Relaxed structures from a DFT study of gaseous ZrCl2(OtBu); name: (tert-butoxo)dichlorozirconium

They can include metastable forms and fragments. An ion may have rearranged or come apart. Learned potentials proposed many of the starting structures.

The neutral form of ZrCl2(OtBu) (4 C, 2 Cl, 9 H, 1 O and 1 Zr atoms, doublet), relaxed in ωB97X-D3(BJ):
17
pbc="F F F"
Zr -2.109 0.849 1.798
Cl -3.284 -0.829 2.974
Cl -2.537 3.163 1.989
C -0.088 -1.494 -0.798
C 0.3 -0.119 -0.255
C 0.394 0.916 -1.375
C 1.598 -0.187 0.549
O -0.736 0.301 0.637
H 0.681 -1.868 -1.491
H -0.196 -2.216 0.026
H -1.045 -1.436 -1.339
H -0.562 0.981 -1.918
H 1.183 0.641 -2.092
H 0.629 1.909 -0.961
H 2.433 -0.507 -0.092
H 1.84 0.802 0.969
H 1.499 -0.905 1.377

The cation of ZrCl2(OtBu) (4 C, 2 Cl, 9 H, 1 O and 1 Zr atoms, charge +1, singlet), relaxed in ωB97X-D3(BJ):
17
pbc="F F F"
Zr -2.485 0.704 1.314
Cl -2.087 0.313 3.528
Cl -2.778 2.922 0.859
C 0.053 -1.516 -1.042
C 0.234 -0.215 -0.273
C 0.548 0.967 -1.178
C 1.212 -0.349 0.886
O -1.088 0.079 0.344
H 1.005 -1.786 -1.523
H -0.232 -2.338 -0.368
H -0.707 -1.408 -1.83
H -0.211 1.073 -1.968
H 1.523 0.807 -1.66
H 0.603 1.903 -0.601
H 2.213 -0.58 0.492
H 1.28 0.59 1.457
H 0.915 -1.164 1.563

The anion of ZrCl2(OtBu) (4 C, 2 Cl, 9 H, 1 O and 1 Zr atoms, charge -1, singlet), relaxed in ωB97X-D3(BJ):
17
pbc="F F F"
Zr -1.524 0.922 -2.325
Cl -3.5 2.222 -1.84
Cl -0.748 0.233 -4.505
C 1.371 0.857 0.616
C 0.221 -0.11 0.307
C -0.757 -0.173 1.487
C 0.768 -1.508 -0.01
O -0.469 0.363 -0.817
H 0.97 1.865 0.806
H 1.946 0.527 1.498
H 2.049 0.921 -0.25
H -1.597 -0.839 1.237
H -0.262 -0.545 2.401
H -1.166 0.83 1.688
H -0.064 -2.182 -0.268
H 1.318 -1.928 0.85
H 1.446 -1.457 -0.876

The neutral form of ZrCl(OtBu) (4 C, 1 Cl, 9 H, 1 O and 1 Zr atoms, triplet), relaxed in ωB97X-D3(BJ):
16
pbc="F F F"
Zr -0.783 -2.614 1.493
Cl -2.802 -3.883 1.583
C 1.621 0.619 0.269
C 0.196 0.148 -0.025
C 0.021 -0.174 -1.51
C -0.83 1.184 0.436
O -0.025 -1.049 0.714
H 1.745 0.811 1.346
H 2.348 -0.151 -0.033
H 1.847 1.547 -0.279
H 0.738 -0.95 -1.819
H 0.19 0.722 -2.129
H -0.998 -0.543 -1.705
H -1.853 0.821 0.247
H -0.696 2.136 -0.102
H -0.721 1.376 1.515

The cation of ZrCl(OtBu) (4 C, 1 Cl, 9 H, 1 O and 1 Zr atoms, charge +1, doublet), relaxed in ωB97X-D3(BJ):
16
pbc="F F F"
Zr -1.018 -1.967 2.196
Cl 0.643 -3.525 2.1
C 0.76 -0.717 -0.923
C -0.105 0.2 -0.069
C -1.281 0.784 -0.841
C 0.708 1.266 0.652
O -0.694 -0.653 0.988
H 0.155 -1.511 -1.386
H 1.56 -1.176 -0.323
H 1.229 -0.133 -1.729
H -1.885 -0.013 -1.301
H -1.921 1.393 -0.185
H -0.903 1.432 -1.646
H 1.167 1.938 -0.089
H 1.516 0.811 1.245
H 0.069 1.871 1.312

The anion of ZrCl(OtBu) (4 C, 1 Cl, 9 H, 1 O and 1 Zr atoms, charge -1, doublet), relaxed in ωB97X-D3(BJ):
16
pbc="F F F"
Zr -0.301 -2.666 1.592
Cl -0.394 -4.791 2.818
C 1.096 1.042 0.562
C 0.006 0.198 -0.112
C 0.416 -0.146 -1.551
C -1.33 0.954 -0.108
O -0.15 -0.99 0.606
H 0.807 1.258 1.603
H 2.041 0.478 0.584
H 1.258 1.995 0.029
H 1.358 -0.717 -1.541
H 0.553 0.762 -2.163
H -0.357 -0.778 -2.016
H -2.112 0.328 -0.565
H -1.259 1.904 -0.666
H -1.631 1.169 0.929
